Relaxed surfaces of PtOsP4 (P21)

Miller indices refer to the conventional cell with roughly a = 5.8 Å, b = 5.8 Å, c = 5.8 Å, beta = 111.6°. A slab's termination, or an adsorbate's site, needn't be the most stable one. Unless it was free, the lattice is the bulk crystal's, which may come from another functional.

A (100) slab (4 Os, 16 P and 4 Pt atoms), relaxed in r2SCAN:
24
Lattice="5.8341 0 0 0 5.9169 0 0 0 23.507" pbc="T T F"
P 3.623 0.362 7.282
P 5.107 3.283 7.487
Os 2.998 2.483 7.826
P 2.216 4.703 7.897
Pt 5.793 5.441 7.888
P 0.786 1.781 8.094
P 3.647 1.876 9.896
P 5.111 4.92 10.073
Os 5.816 1.18 10.294
Pt 2.894 4.151 10.31
P 2.201 0.514 10.904
P 0.647 3.393 10.886
P 5.118 1.226 12.603
P 3.564 4.265 12.621
Os 2.899 0.56 13.213
Pt 5.811 3.507 13.197
P 2.194 2.737 13.434
P 0.73 5.782 13.611
P 3.704 5.876 15.413
Pt 2.875 2.216 15.619
P 5.133 2.954 15.61
Os 0.081 5.174 15.681
P 2.19 4.375 16.02
P 0.705 1.378 16.225

A (001) slab (4 Os, 16 P and 4 Pt atoms), relaxed in r2SCAN with the first 12 atoms held:
24
Lattice="5.8004 0 0 0 5.8341 0 0 0 23.9747" pbc="T T F"
P 3.014 0.665 9.885
P 5.688 2.22 10.161
Pt 2.18 2.915 10.368
Pt 5.16 5.833 10.781
P 1.652 5.138 10.989
P 4.326 3.582 11.264
P 1.937 2.21 12.71
P 4.732 0.746 13.082
Os 1.12 5.828 13.104
Os 4.091 2.911 13.566
P 0.479 3.663 13.588
P 3.273 5.127 13.959
P 4.066 2.2 7.442
Os 3.202 0.056 7.7
P 1.088 0.775 7.656
P 2.507 3.69 7.954
Os 0.317 2.858 8.087
P 5.388 5.118 8.349
P 0.758 0.673 15.522
P 3.586 2.197 15.765
Pt 0.056 3.002 15.801
Pt 2.957 5.795 16.149
P 2.117 3.614 16.552
P 5.169 5.171 16.556
